Relaxed point defects in HfTiO4 (P-1)

Each is one defect in a periodic cell, named by the atoms that it adds and removes. Nearby atoms may have rearranged, and its site needn't be the most stable one. Unless it was free, the lattice is the bulk crystal's, which may come from another functional.

One interstitial K atom (Hf16KO64Ti16, charge +1), loosely relaxed in r2SCAN:
97
Lattice="-0.5554 -1.0788 10.6382 9.4808 -0.6269 5.44 -0.9285 9.4803 5.4822" pbc="T T T"
Hf -0.069 1.23 1.184
O 1.318 0.047 2.056
O 0.952 2.321 3.174
Ti 2.066 0.771 3.766
O 0.764 -0.079 4.741
O 5.631 -0.145 4.731
O 0.395 4.954 4.801
O 3.294 1.473 5.023
O 5.604 2.288 5.818
O 0.705 2.379 5.848
O 0.378 7.378 5.86
O 3.253 3.894 5.951
Hf 4.606 0.63 6.516
Hf -0.297 0.742 6.531
Hf -0.657 5.751 6.553
Hf 4.151 5.571 6.755
Ti 2.058 3.06 6.992
Ti 6.888 2.959 7.095
Ti 1.622 8.148 7.095
O 5.961 -0.613 7.408
O 1.082 -0.511 7.372
O 5.618 4.348 7.527
O 0.775 4.531 7.459
O 3.149 1.609 7.706
O 8.024 1.505 7.829
O 2.707 6.655 7.832
O 5.633 1.65 8.322
O 0.632 1.762 8.429
O 3.09 4.147 8.366
O 0.289 6.931 8.421
O 5.158 6.675 8.538
O 7.568 3.785 8.791
O 2.343 8.842 8.836
Ti 1.795 0.226 9.04
Ti 1.368 5.544 8.973
Ti 6.718 0.152 9.106
Ti 6.333 5.233 9.174
Hf 4.329 2.583 9.406
Hf 8.899 2.539 9.707
Hf 3.692 7.558 9.702
O 0.518 -0.63 10.018
O -0.054 4.616 9.971
O 5.424 -0.704 10.072
K 1.797 3.211 10.06
O 3.121 1.06 10.212
O 5.077 4.328 10.193
O 7.906 0.9 10.396
O 2.642 5.889 10.393
O 7.549 5.924 10.467
O 5.399 1.793 11.073
O 0.339 1.8 11.248
O 4.987 6.775 11.246
O 0.099 6.867 11.208
O 7.848 3.351 11.483
O 7.492 8.341 11.499
O 2.636 8.359 11.483
Hf 4.314 0.216 11.83
O 3.087 3.335 11.93
Hf -0.92 5.219 11.876
Hf 3.975 5.148 12.02
Ti 6.554 2.482 12.45
Ti 6.239 7.427 12.493
Ti 1.363 7.487 12.491
O 5.621 -1.118 12.71
Ti 1.618 2.435 12.699
O 0.43 3.98 12.771
O 5.409 3.957 12.816
O 2.808 0.922 13.105
O 7.69 0.97 13.151
O 2.475 5.987 13.198
O 7.372 5.961 13.224
O 5.247 1.207 13.665
O 0.027 6.292 13.77
O 4.915 6.207 13.854
O 7.23 3.249 14.145
O 2.13 8.32 14.131
O 7.035 8.3 14.147
O 2.252 3.239 14.275
Ti 6.34 -0.34 14.361
Ti 6.017 4.704 14.539
Ti 1.114 4.793 14.49
Hf 3.781 2.011 14.925
Hf 8.492 1.966 14.992
Hf 3.427 7.014 15.057
Hf 8.267 7.037 15.125
O 4.749 3.787 15.477
O 7.538 0.352 15.714
O 2.352 5.431 15.785
O 7.188 5.459 15.838
O 4.628 6.177 16.643
O 7.548 2.828 16.76
O 2.33 7.966 16.771
O 7.197 7.853 16.866
Ti 5.931 6.894 17.804
O 7.063 5.423 18.535
O 6.668 7.741 19.486
Hf 8.001 6.48 20.378

One interstitial K atom (Hf16KO64Ti16, charge -1), loosely relaxed in r2SCAN:
97
Lattice="-0.5554 -1.0788 10.6382 9.4808 -0.6269 5.44 -0.9285 9.4803 5.4822" pbc="T T T"
O 0.884 2.241 3.065
Ti 1.95 0.8 3.841
O 5.622 -0.096 4.727
O 0.437 4.971 4.785
O 0.767 -0.056 4.877
O 3.304 1.537 4.938
O 0.722 2.371 5.758
O 5.574 2.362 5.813
O 0.398 7.432 5.853
O 3.241 3.972 6.042
Hf 4.575 0.725 6.505
Hf -0.335 0.775 6.517
Hf 4.278 5.719 6.597
Hf -0.638 5.764 6.566
Hf 9.176 0.64 6.762
Ti 1.957 3.093 7.01
Ti 6.772 3.088 7.12
O 1.092 -0.491 7.262
Ti 1.629 7.803 7.269
O 5.897 -0.519 7.424
O 0.746 4.503 7.416
O 3.034 1.534 7.607
O 5.522 4.448 7.55
O 7.877 1.582 7.875
O 2.808 6.45 7.882
O -0.065 9.16 7.911
O 0.631 1.864 8.346
O 5.466 1.772 8.377
O 0.352 6.674 8.441
O 5.202 6.808 8.492
O 2.699 3.824 8.714
Ti 1.807 0.363 8.807
O 7.525 3.844 8.814
O 2.289 8.868 8.789
Ti 6.61 0.299 9.107
Ti 1.466 5.21 9.158
Ti 6.319 5.319 9.194
Hf 4.087 2.661 9.605
O 0.396 -0.55 9.713
Hf 8.887 2.6 9.692
Hf 3.692 7.618 9.686
O 5.39 -0.634 10.099
O 0.193 4.325 10.132
O 3.105 1.016 10.187
O 5.045 4.42 10.2
O 7.891 0.951 10.399
O 2.673 5.999 10.416
O 7.572 5.941 10.463
O 5.383 1.85 11.122
O 0.15 6.852 11.13
O 0.317 1.775 11.211
O 4.964 6.832 11.233
O 2.919 3.469 11.384
O 7.875 3.365 11.476
O 2.631 8.44 11.454
O 7.444 8.386 11.493
K 1.72 -0.298 11.57
Hf -0.91 5.267 11.843
Hf 4.484 0.212 11.86
Hf 3.987 5.19 11.97
Ti 1.666 2.607 12.388
Ti 1.379 7.502 12.433
Ti 6.586 2.503 12.512
Ti 6.19 7.491 12.539
O 5.721 -1.07 12.72
O 0.373 3.978 12.791
O 5.313 3.919 12.859
O 2.932 1.168 13.018
O 2.475 6.008 13.142
O 7.697 0.969 13.204
O 7.379 6.042 13.16
O 5.293 1.226 13.721
O 0.029 6.306 13.724
O 4.922 6.246 13.811
O 7.326 3.321 14.134
O 2.369 3.363 14.057
O 2.1 8.326 14.125
O 6.915 8.366 14.183
Ti 6.38 -0.302 14.413
Ti 1.136 4.814 14.433
Ti 6.064 4.778 14.528
Hf 3.756 2.085 14.869
Hf 8.403 7.163 14.944
Hf 8.608 1.977 15.042
Hf 3.417 7.089 15.054
O 4.797 3.822 15.475
O 2.404 5.434 15.725
O 7.364 5.48 15.702
O 7.538 0.383 15.792
O 4.805 6.208 16.513
O 7.504 2.884 16.779
O 7.24 7.868 16.839
O 2.579 7.713 16.895
Ti 6.001 6.945 17.808
O 7.081 5.431 18.489
O 6.671 7.741 19.493
Hf 8.022 6.515 20.361

One interstitial K atom (Hf16KO64Ti16, atomic moments summing to 0.9 μB), loosely relaxed in r2SCAN:
97
Lattice="-0.5554 -1.0788 10.6382 9.4808 -0.6269 5.44 -0.9285 9.4803 5.4822" pbc="T T T"
O 0.885 2.26 3.068
Ti 1.969 0.784 3.815
O 5.632 -0.099 4.724
O 0.435 4.986 4.782
O 0.77 -0.037 4.864
O 3.297 1.527 4.943
O 0.71 2.397 5.766
O 5.58 2.358 5.825
O 0.336 7.457 5.82
O 3.245 3.968 6.051
Hf 4.577 0.721 6.51
Hf -0.334 0.784 6.508
Hf 4.27 5.726 6.611
Hf -0.629 5.788 6.562
Hf 9.174 0.659 6.785
Ti 1.951 3.101 7.018
Ti 6.766 3.104 7.119
O 1.134 -0.47 7.221
Ti 1.626 7.772 7.237
O 5.903 -0.516 7.424
O 0.748 4.514 7.418
O 3.04 1.54 7.615
O 5.525 4.451 7.552
O 7.87 1.597 7.877
O 2.844 6.437 7.926
O -0.093 9.208 7.913
O 0.636 1.865 8.335
O 5.466 1.77 8.389
O 0.324 6.673 8.446
O 5.229 6.81 8.509
O 2.687 3.82 8.731
Ti 1.809 0.361 8.778
O 7.522 3.853 8.815
O 2.282 8.849 8.819
Ti 6.614 0.305 9.107
Ti 1.457 5.229 9.16
Ti 6.309 5.312 9.207
O 0.393 -0.539 9.64
Hf 4.075 2.651 9.611
Hf 8.896 2.611 9.692
Hf 3.689 7.607 9.687
O 5.41 -0.625 10.092
O 0.189 4.325 10.134
O 3.099 1.008 10.184
O 5.051 4.405 10.205
O 7.896 0.96 10.388
O 2.673 5.985 10.439
O 7.541 5.957 10.455
O 5.397 1.833 11.146
O 0.16 6.858 11.132
O 0.342 1.759 11.209
O 4.974 6.819 11.249
O 2.922 3.445 11.404
K 1.719 -0.384 11.489
O 7.851 3.387 11.481
O 2.651 8.425 11.465
O 7.433 8.413 11.502
Hf -0.904 5.269 11.839
Hf 4.467 0.194 11.866
Hf 3.983 5.188 11.978
Ti 1.657 2.59 12.397
Ti 1.398 7.491 12.427
Ti 6.588 2.521 12.504
Ti 6.195 7.498 12.529
O 5.736 -1.064 12.717
O 0.381 3.967 12.788
O 5.319 3.917 12.862
O 2.88 1.116 13.013
O 7.689 0.988 13.185
O 2.477 5.999 13.155
O 7.373 6.054 13.156
O 5.271 1.209 13.725
O 0.039 6.3 13.712
O 4.925 6.239 13.82
O 2.366 3.35 14.061
O 7.312 3.308 14.144
O 2.095 8.322 14.125
O 6.903 8.362 14.187
Ti 6.382 -0.307 14.418
Ti 1.145 4.813 14.433
Ti 6.056 4.779 14.54
Hf 3.752 2.075 14.878
Hf 8.616 1.977 15.033
Hf 8.397 7.168 14.951
Hf 3.425 7.1 15.069
O 4.797 3.813 15.476
O 2.385 5.444 15.742
O 7.368 5.475 15.699
O 7.54 0.394 15.774
O 4.824 6.194 16.518
O 7.503 2.881 16.786
O 2.639 7.738 16.885
O 7.247 7.872 16.85
Ti 6.001 6.947 17.807
O 7.092 5.441 18.486
O 6.655 7.741 19.501
Hf 8.021 6.504 20.338
